Relaxed structures from a DFT study of these cases:
- FC6H4NH2 adsorbed on bare Ru(0001)
- the reaction FC6H4NH2 → C6H5FN* + H* (by C-H scission) on bare Ru(0001)
- the reaction FC6H4NH2 → C6H5FN* + H* (by N-H scission) on bare Ru(0001)

They can include metastable forms and reference structures, such as a clean host or a free molecule. Learned potentials proposed many of the starting structures, and made any amorphous part.

A slab (C6FH6NRu64), relaxed in r2SCAN+rVV10 with the first 32 atoms held:
78
Lattice="10.788 0 0 -5.394 9.3427 0 0 0 27.5" pbc="T T F"
Ru 0 1.557 6
Ru 2.697 1.557 6
Ru 5.394 1.557 6
Ru 8.091 1.557 6
Ru -1.348 3.893 6
Ru 1.348 3.893 6
Ru 4.045 3.893 6
Ru 6.743 3.893 6
Ru -2.697 6.228 6
Ru 0 6.228 6
Ru 2.697 6.228 6
Ru 5.394 6.228 6
Ru -4.045 8.564 6
Ru -1.348 8.564 6
Ru 1.348 8.564 6
Ru 4.045 8.564 6
Ru 1.348 0.779 8.126
Ru 4.045 0.779 8.126
Ru 6.743 0.779 8.126
Ru 9.44 0.779 8.126
Ru 0 3.114 8.126
Ru 2.697 3.114 8.126
Ru 5.394 3.114 8.126
Ru 8.091 3.114 8.126
Ru -1.348 5.45 8.126
Ru 1.348 5.45 8.126
Ru 4.045 5.45 8.126
Ru 6.743 5.45 8.126
Ru -2.697 7.786 8.126
Ru 0 7.786 8.126
Ru 2.697 7.786 8.126
Ru 5.394 7.786 8.126
Ru 2.695 1.558 10.213
Ru 1.342 3.892 10.249
Ru 2.7 6.229 10.243
Ru -1.355 8.563 10.249
Ru 1.347 8.57 10.243
Ru 4.05 8.569 10.245
Ru 0.003 1.563 10.256
Ru 5.396 1.558 10.253
Ru 8.09 1.556 10.26
Ru -1.35 3.893 10.265
Ru 4.045 3.898 10.252
Ru 6.748 3.899 10.263
Ru -2.7 6.231 10.265
Ru 0.005 6.234 10.255
Ru 5.391 6.232 10.26
Ru -4.041 8.568 10.255
Ru 4.073 0.754 12.317
Ru 6.782 0.757 12.288
Ru 9.4 0.774 12.301
Ru -0.045 3.136 12.324
Ru 5.418 3.134 12.343
Ru 8.111 3.107 12.3
Ru 2.685 3.157 12.315
Ru -1.341 5.459 12.299
Ru 1.339 5.488 12.29
Ru 4.042 5.5 12.288
Ru 6.744 5.475 12.3
Ru -2.704 7.743 12.324
Ru 0.025 7.763 12.29
Ru 2.69 7.786 12.302
Ru 5.368 7.76 12.3
Ru 1.308 0.761 12.381
C 2.64 0.085 14.381
C 1.395 2.23 14.379
C 3.866 2.231 14.438
C 1.397 0.798 14.47
C 3.901 0.801 14.457
N 5.09 2.943 14.529
C 2.641 2.973 14.453
H 0.484 2.736 14.707
H -2.766 8.387 14.709
H 4.759 0.298 14.892
H 5.853 2.414 14.94
H 5.009 3.865 14.943
H 2.629 3.963 14.899
F 0.375 0.202 15.159

A slab (C6FH6NRu64), relaxed in r2SCAN+rVV10 with the first 32 atoms held:
78
Lattice="10.788 0 0 -5.394 9.3427 0 0 0 27.5" pbc="T T F"
Ru 0 1.557 6
Ru 2.697 1.557 6
Ru 5.394 1.557 6
Ru 8.091 1.557 6
Ru -1.348 3.893 6
Ru 1.348 3.893 6
Ru 4.045 3.893 6
Ru 6.743 3.893 6
Ru -2.697 6.228 6
Ru 0 6.228 6
Ru 2.697 6.228 6
Ru 5.394 6.228 6
Ru -4.045 8.564 6
Ru -1.348 8.564 6
Ru 1.348 8.564 6
Ru 4.045 8.564 6
Ru 1.348 0.779 8.126
Ru 4.045 0.779 8.126
Ru 6.743 0.779 8.126
Ru 9.44 0.779 8.126
Ru 0 3.114 8.126
Ru 2.697 3.114 8.126
Ru 5.394 3.114 8.126
Ru 8.091 3.114 8.126
Ru -1.348 5.45 8.126
Ru 1.348 5.45 8.126
Ru 4.045 5.45 8.126
Ru 6.743 5.45 8.126
Ru -2.697 7.786 8.126
Ru 0 7.786 8.126
Ru 2.697 7.786 8.126
Ru 5.394 7.786 8.126
Ru 2.699 1.557 10.244
Ru -1.355 3.892 10.249
Ru 1.347 3.899 10.244
Ru 4.05 3.898 10.245
Ru -2.699 6.229 10.214
Ru -4.053 8.563 10.249
Ru 0.005 1.563 10.255
Ru 5.391 1.56 10.26
Ru 8.088 1.56 10.265
Ru 6.746 3.897 10.255
Ru 0.001 6.23 10.253
Ru 2.696 6.228 10.259
Ru 5.396 6.235 10.255
Ru -1.349 8.57 10.252
Ru 1.354 8.57 10.263
Ru 4.043 8.565 10.265
Ru 1.339 0.816 12.29
Ru 4.042 0.828 12.288
Ru 6.744 0.804 12.3
Ru 9.447 0.788 12.299
Ru 0.025 3.091 12.29
Ru 2.69 3.114 12.302
Ru 5.368 3.089 12.3
Ru 8.084 3.071 12.325
Ru -1.321 5.425 12.317
Ru 1.387 5.429 12.288
Ru 4.005 5.445 12.301
Ru -2.708 7.828 12.314
Ru 0.024 7.806 12.343
Ru 2.716 7.778 12.3
Ru 5.349 7.807 12.323
Ru 6.701 5.434 12.381
C 8.042 4.753 14.38
C -1.529 6.904 14.438
C 6.787 6.893 14.382
C -1.489 5.474 14.458
C 6.795 5.461 14.47
C -2.757 7.64 14.454
N -0.307 7.619 14.529
H 8.034 3.711 14.708
H 5.875 7.395 14.71
H -0.629 4.974 14.892
H 0.456 7.094 14.943
H -0.391 8.543 14.94
H -2.773 8.631 14.897
F 5.775 4.86 15.157

A slab (C6FH6NRu64), relaxed in r2SCAN+rVV10 with the first 32 atoms held:
78
Lattice="10.788 0 0 -5.394 9.3427 0 0 0 27.5" pbc="T T F"
Ru 0 1.557 6
Ru 2.697 1.557 6
Ru 5.394 1.557 6
Ru 8.091 1.557 6
Ru -1.348 3.893 6
Ru 1.348 3.893 6
Ru 4.045 3.893 6
Ru 6.743 3.893 6
Ru -2.697 6.228 6
Ru 0 6.228 6
Ru 2.697 6.228 6
Ru 5.394 6.228 6
Ru -4.045 8.564 6
Ru -1.348 8.564 6
Ru 1.348 8.564 6
Ru 4.045 8.564 6
Ru 1.348 0.779 8.126
Ru 4.045 0.779 8.126
Ru 6.743 0.779 8.126
Ru 9.44 0.779 8.126
Ru 0 3.114 8.126
Ru 2.697 3.114 8.126
Ru 5.394 3.114 8.126
Ru 8.091 3.114 8.126
Ru -1.348 5.45 8.126
Ru 1.348 5.45 8.126
Ru 4.045 5.45 8.126
Ru 6.743 5.45 8.126
Ru -2.697 7.786 8.126
Ru 0 7.786 8.126
Ru 2.697 7.786 8.126
Ru 5.394 7.786 8.126
Ru 8.087 1.556 10.243
Ru -1.349 3.897 10.243
Ru 6.734 3.898 10.238
Ru -0.007 6.234 10.25
Ru 2.7 6.227 10.224
Ru 1.341 8.568 10.249
Ru -0.007 1.561 10.259
Ru 2.692 1.558 10.265
Ru 5.394 1.563 10.261
Ru 1.347 3.897 10.252
Ru 4.037 3.897 10.25
Ru -2.702 6.226 10.261
Ru 5.387 6.235 10.25
Ru -4.048 8.568 10.265
Ru -1.358 8.57 10.263
Ru 4.042 8.564 10.252
Ru 1.336 0.786 12.3
Ru 4.048 0.789 12.304
Ru 6.733 0.814 12.294
Ru 9.441 0.813 12.294
Ru -0.029 3.096 12.294
Ru 2.7 3.085 12.321
Ru 5.422 3.087 12.287
Ru 8.094 3.113 12.301
Ru -1.383 5.441 12.294
Ru 1.321 5.444 12.329
Ru 6.781 5.44 12.287
Ru -2.705 7.778 12.303
Ru -0.051 7.816 12.297
Ru 2.688 7.813 12.329
Ru 5.421 7.797 12.32
Ru 4.073 5.435 12.406
C 2.904 4.687 14.378
C 4.139 6.811 14.381
C 1.629 5.395 14.473
C 1.693 6.811 14.517
C 2.891 7.568 14.473
C 4.143 5.388 14.59
H 2.885 3.631 14.67
H 5.045 7.351 14.676
F 0.575 7.459 14.925
H 5.279 3.763 15.026
H 0.787 4.909 14.953
H 6.117 5.2 15.027
H 2.895 8.54 14.954
N 5.218 4.762 15.213

A slab (C6FH6NRu64), relaxed in r2SCAN+rVV10 with the first 32 atoms held:
78
Lattice="10.788 0 0 -5.394 9.3427 0 0 0 27.5" pbc="T T F"
Ru 0 1.557 6
Ru 2.697 1.557 6
Ru 5.394 1.557 6
Ru 8.091 1.557 6
Ru -1.348 3.893 6
Ru 1.348 3.893 6
Ru 4.045 3.893 6
Ru 6.743 3.893 6
Ru -2.697 6.228 6
Ru 0 6.228 6
Ru 2.697 6.228 6
Ru 5.394 6.228 6
Ru -4.045 8.564 6
Ru -1.348 8.564 6
Ru 1.348 8.564 6
Ru 4.045 8.564 6
Ru 1.348 0.779 8.126
Ru 4.045 0.779 8.126
Ru 6.743 0.779 8.126
Ru 9.44 0.779 8.126
Ru 0 3.114 8.126
Ru 2.697 3.114 8.126
Ru 5.394 3.114 8.126
Ru 8.091 3.114 8.126
Ru -1.348 5.45 8.126
Ru 1.348 5.45 8.126
Ru 4.045 5.45 8.126
Ru 6.743 5.45 8.126
Ru -2.697 7.786 8.126
Ru 0 7.786 8.126
Ru 2.697 7.786 8.126
Ru 5.394 7.786 8.126
Ru 0.002 1.559 10.242
Ru 5.395 1.555 10.241
Ru -1.359 3.893 10.218
Ru 1.349 3.88 10.243
Ru 6.745 3.893 10.25
Ru -2.699 6.235 10.24
Ru 1.35 8.565 10.248
Ru 2.698 1.561 10.264
Ru 8.089 1.561 10.256
Ru 4.041 3.889 10.255
Ru 0.01 6.229 10.255
Ru 2.693 6.228 10.254
Ru 5.395 6.227 10.257
Ru -4.043 8.568 10.26
Ru -1.348 8.57 10.253
Ru 4.04 8.567 10.256
Ru 1.35 0.746 12.3
Ru 4.035 0.803 12.295
Ru 6.751 0.797 12.296
Ru 9.424 0.755 12.29
Ru 2.746 3.103 12.322
Ru 5.406 3.111 12.301
Ru 8.064 3.093 12.295
Ru -1.371 5.439 12.308
Ru 4.099 5.472 12.288
Ru 6.728 5.456 12.291
Ru -2.726 7.807 12.283
Ru -0.011 7.82 12.341
Ru 2.741 7.812 12.291
Ru 5.393 7.781 12.299
Ru -0.021 3.071 12.404
Ru 1.411 5.453 12.402
C 0.512 3.266 14.437
C 1.642 4.185 14.363
C -1.07 5.213 14.449
C -0.822 3.773 14.451
C 1.419 5.595 14.542
C 0.08 6.077 14.463
N -0.114 7.478 14.531
H 2.606 3.782 14.684
H -1.593 3.128 14.86
H -1.974 5.57 14.933
H 2.203 6.237 14.929
H -1.027 7.763 14.868
H 0.634 7.986 14.991
F 0.759 2.107 15.136

A slab (C6FH6NRu64), relaxed in r2SCAN+rVV10 with the first 32 atoms held:
78
Lattice="10.788 0 0 -5.394 9.3427 0 0 0 27.5" pbc="T T F"
Ru 0 1.557 6
Ru 2.697 1.557 6
Ru 5.394 1.557 6
Ru 8.091 1.557 6
Ru -1.348 3.893 6
Ru 1.348 3.893 6
Ru 4.045 3.893 6
Ru 6.743 3.893 6
Ru -2.697 6.228 6
Ru 0 6.228 6
Ru 2.697 6.228 6
Ru 5.394 6.228 6
Ru -4.045 8.564 6
Ru -1.348 8.564 6
Ru 1.348 8.564 6
Ru 4.045 8.564 6
Ru 1.348 0.779 8.126
Ru 4.045 0.779 8.126
Ru 6.743 0.779 8.126
Ru 9.44 0.779 8.126
Ru 0 3.114 8.126
Ru 2.697 3.114 8.126
Ru 5.394 3.114 8.126
Ru 8.091 3.114 8.126
Ru -1.348 5.45 8.126
Ru 1.348 5.45 8.126
Ru 4.045 5.45 8.126
Ru 6.743 5.45 8.126
Ru -2.697 7.786 8.126
Ru 0 7.786 8.126
Ru 2.697 7.786 8.126
Ru 5.394 7.786 8.126
Ru -1.347 3.898 10.242
Ru 4.04 3.893 10.247
Ru -2.705 6.228 10.229
Ru -0.001 6.216 10.235
Ru 2.693 6.228 10.248
Ru -4.051 8.58 10.24
Ru -1.357 8.581 10.243
Ru 1.357 8.579 10.23
Ru -0.006 1.567 10.266
Ru 2.703 1.561 10.255
Ru 5.381 1.557 10.254
Ru 8.095 1.566 10.263
Ru 1.352 3.896 10.265
Ru 6.741 3.896 10.258
Ru 5.393 6.232 10.254
Ru 4.047 8.567 10.254
Ru 1.313 0.813 12.299
Ru 6.782 0.802 12.286
Ru 9.434 0.786 12.304
Ru -0.005 3.107 12.296
Ru 2.71 3.112 12.309
Ru 5.382 3.127 12.305
Ru 8.088 3.119 12.297
Ru 6.706 5.426 12.292
Ru -1.387 5.469 12.329
Ru 4.056 5.453 12.3
Ru 0.028 7.815 12.299
Ru 2.745 7.813 12.274
Ru 5.354 7.793 12.288
Ru 4.068 0.772 12.398
Ru 1.365 5.457 12.356
Ru -2.753 7.802 12.367
C -1.429 6.158 14.404
C -0.142 6.837 14.392
C 0.004 8.249 14.447
C -1.165 9.153 14.43
N 1.006 5.976 14.495
C -2.593 7.048 14.476
C -2.442 8.454 14.464
H 0.947 8.661 14.799
H 1.827 6.443 14.869
H -3.521 6.65 14.874
H 0.813 5.13 15.024
H -1.489 5.249 15.004
F -3.478 9.191 14.979
H 4.289 0.682 15.081

A slab (C6FH6NRu64), relaxed in r2SCAN+rVV10 with the first 32 atoms held:
78
Lattice="10.788 0 0 -5.394 9.3427 0 0 0 27.5" pbc="T T F"
Ru 0 1.557 6
Ru 2.697 1.557 6
Ru 5.394 1.557 6
Ru 8.091 1.557 6
Ru -1.348 3.893 6
Ru 1.348 3.893 6
Ru 4.045 3.893 6
Ru 6.743 3.893 6
Ru -2.697 6.228 6
Ru 0 6.228 6
Ru 2.697 6.228 6
Ru 5.394 6.228 6
Ru -4.045 8.564 6
Ru -1.348 8.564 6
Ru 1.348 8.564 6
Ru 4.045 8.564 6
Ru 1.348 0.779 8.126
Ru 4.045 0.779 8.126
Ru 6.743 0.779 8.126
Ru 9.44 0.779 8.126
Ru 0 3.114 8.126
Ru 2.697 3.114 8.126
Ru 5.394 3.114 8.126
Ru 8.091 3.114 8.126
Ru -1.348 5.45 8.126
Ru 1.348 5.45 8.126
Ru 4.045 5.45 8.126
Ru 6.743 5.45 8.126
Ru -2.697 7.786 8.126
Ru 0 7.786 8.126
Ru 2.697 7.786 8.126
Ru 5.394 7.786 8.126
Ru 2.699 1.558 10.248
Ru 1.349 3.891 10.241
Ru 6.744 3.894 10.242
Ru -2.696 6.216 10.243
Ru 2.7 6.229 10.25
Ru 5.383 6.228 10.218
Ru 4.044 8.571 10.24
Ru 0 1.563 10.253
Ru 5.389 1.56 10.256
Ru 8.093 1.561 10.26
Ru -1.347 3.897 10.263
Ru 4.043 3.896 10.256
Ru -0.005 6.225 10.255
Ru -4.035 8.565 10.255
Ru -1.353 8.563 10.255
Ru 1.35 8.563 10.258
Ru 1.337 0.813 12.341
Ru 4.09 0.805 12.291
Ru 6.742 0.775 12.299
Ru 9.41 0.8 12.283
Ru -0.011 3.139 12.295
Ru 2.705 3.132 12.296
Ru 5.378 3.091 12.29
Ru 8.093 3.082 12.3
Ru -1.3 5.439 12.322
Ru 1.36 5.447 12.301
Ru 4.018 5.429 12.294
Ru 0.054 7.808 12.288
Ru 2.683 7.791 12.291
Ru 5.372 7.775 12.308
Ru 6.721 5.406 12.403
Ru -2.635 7.788 12.403
C 7.258 5.605 14.435
C 5.924 6.11 14.448
C -2.401 6.526 14.363
C 5.676 7.551 14.449
N 1.235 0.473 14.532
C -2.625 7.935 14.544
C -3.964 8.415 14.467
H -1.436 6.123 14.683
H 0.321 0.758 14.866
H 5.153 5.465 14.857
H 4.771 7.906 14.934
H -1.84 8.578 14.928
H 1.981 0.983 14.992
F 7.506 4.448 15.137

A slab (C6FH6NRu64), relaxed in r2SCAN+rVV10 with the first 32 atoms held:
78
Lattice="10.788 0 0 -5.394 9.3427 0 0 0 27.5" pbc="T T F"
Ru 0 1.557 6
Ru 2.697 1.557 6
Ru 5.394 1.557 6
Ru 8.091 1.557 6
Ru -1.348 3.893 6
Ru 1.348 3.893 6
Ru 4.045 3.893 6
Ru 6.743 3.893 6
Ru -2.697 6.228 6
Ru 0 6.228 6
Ru 2.697 6.228 6
Ru 5.394 6.228 6
Ru -4.045 8.564 6
Ru -1.348 8.564 6
Ru 1.348 8.564 6
Ru 4.045 8.564 6
Ru 1.348 0.779 8.126
Ru 4.045 0.779 8.126
Ru 6.743 0.779 8.126
Ru 9.44 0.779 8.126
Ru 0 3.114 8.126
Ru 2.697 3.114 8.126
Ru 5.394 3.114 8.126
Ru 8.091 3.114 8.126
Ru -1.348 5.45 8.126
Ru 1.348 5.45 8.126
Ru 4.045 5.45 8.126
Ru 6.743 5.45 8.126
Ru -2.697 7.786 8.126
Ru 0 7.786 8.126
Ru 2.697 7.786 8.126
Ru 5.394 7.786 8.126
Ru 2.699 1.542 10.237
Ru 8.089 1.555 10.244
Ru 1.337 3.912 10.248
Ru 4.05 3.898 10.205
Ru 6.738 3.897 10.247
Ru -0.005 6.237 10.24
Ru 5.405 6.228 10.236
Ru 4.042 8.558 10.248
Ru -0.002 1.557 10.251
Ru 5.395 1.556 10.254
Ru -1.345 3.891 10.26
Ru -2.696 6.228 10.267
Ru 2.687 6.22 10.271
Ru -4.05 8.568 10.258
Ru -1.351 8.563 10.257
Ru 1.35 8.555 10.273
Ru 1.317 0.75 12.279
Ru 4.048 0.75 12.346
Ru 6.78 0.773 12.292
Ru 9.43 0.778 12.303
Ru -0.057 3.106 12.296
Ru 2.655 3.091 12.264
Ru 5.409 3.117 12.321
Ru 8.103 3.108 12.288
Ru -1.341 5.436 12.302
Ru 6.778 5.48 12.301
Ru -2.716 7.772 12.298
Ru 0 7.778 12.32
Ru 2.7 7.846 12.327
Ru 5.41 7.812 12.292
Ru 4.095 5.472 12.372
Ru 1.326 5.408 12.489
H 1.296 7 13.398
C 2.524 4.659 14.02
C 3.876 2.607 14.448
C 2.584 3.228 14.364
C 3.684 5.44 14.418
N 3.961 1.193 14.547
C 5.086 3.373 14.478
C 4.96 4.823 14.511
H 1.714 2.719 14.77
H 3.128 0.754 14.926
H 5.963 2.932 14.943
H 5.792 5.402 14.904
H 4.8 0.855 15.008
F 3.505 6.649 15.032

A slab (C6FH6NRu64), relaxed in r2SCAN+rVV10 with the first 32 atoms held:
78
Lattice="10.788 0 0 -5.394 9.3427 0 0 0 27.5" pbc="T T F"
Ru 0 1.557 6
Ru 2.697 1.557 6
Ru 5.394 1.557 6
Ru 8.091 1.557 6
Ru -1.348 3.893 6
Ru 1.348 3.893 6
Ru 4.045 3.893 6
Ru 6.743 3.893 6
Ru -2.697 6.228 6
Ru 0 6.228 6
Ru 2.697 6.228 6
Ru 5.394 6.228 6
Ru -4.045 8.564 6
Ru -1.348 8.564 6
Ru 1.348 8.564 6
Ru 4.045 8.564 6
Ru 1.348 0.779 8.126
Ru 4.045 0.779 8.126
Ru 6.743 0.779 8.126
Ru 9.44 0.779 8.126
Ru 0 3.114 8.126
Ru 2.697 3.114 8.126
Ru 5.394 3.114 8.126
Ru 8.091 3.114 8.126
Ru -1.348 5.45 8.126
Ru 1.348 5.45 8.126
Ru 4.045 5.45 8.126
Ru 6.743 5.45 8.126
Ru -2.697 7.786 8.126
Ru 0 7.786 8.126
Ru 2.697 7.786 8.126
Ru 5.394 7.786 8.126
Ru 2.699 1.548 10.239
Ru 5.387 1.557 10.249
Ru 8.084 1.562 10.249
Ru 1.35 3.898 10.246
Ru 4.047 3.897 10.222
Ru 6.737 3.9 10.244
Ru 5.403 6.231 10.244
Ru 4.039 8.562 10.24
Ru -0.005 1.563 10.255
Ru -1.353 3.891 10.265
Ru -2.696 6.23 10.266
Ru -0.002 6.23 10.259
Ru 2.695 6.225 10.267
Ru -4.055 8.571 10.252
Ru -1.35 8.564 10.262
Ru 1.348 8.566 10.259
Ru 1.329 0.744 12.286
Ru 4.038 0.733 12.312
Ru 6.747 0.756 12.3
Ru 9.433 0.764 12.325
Ru -0.022 3.107 12.306
Ru 2.666 3.078 12.312
Ru 5.407 3.104 12.332
Ru 8.092 3.122 12.316
Ru -1.379 5.461 12.296
Ru 1.325 5.464 12.35
Ru 4.072 5.498 12.345
Ru 6.78 5.479 12.31
Ru -2.712 7.796 12.296
Ru -0.009 7.817 12.293
Ru 2.688 7.834 12.289
Ru 5.403 7.828 12.285
H 9.427 2.334 13.399
C 3.914 2.544 14.376
C 5.175 3.245 14.419
C 2.666 3.257 14.434
C 2.663 4.709 14.433
C 5.163 4.688 14.418
N 1.459 5.346 14.459
C 3.93 5.418 14.489
H 3.933 1.505 14.708
H 6.081 5.177 14.746
H 1.56 6.31 14.774
H 1.793 2.768 14.852
H 3.938 6.425 14.895
F 6.172 2.651 15.15
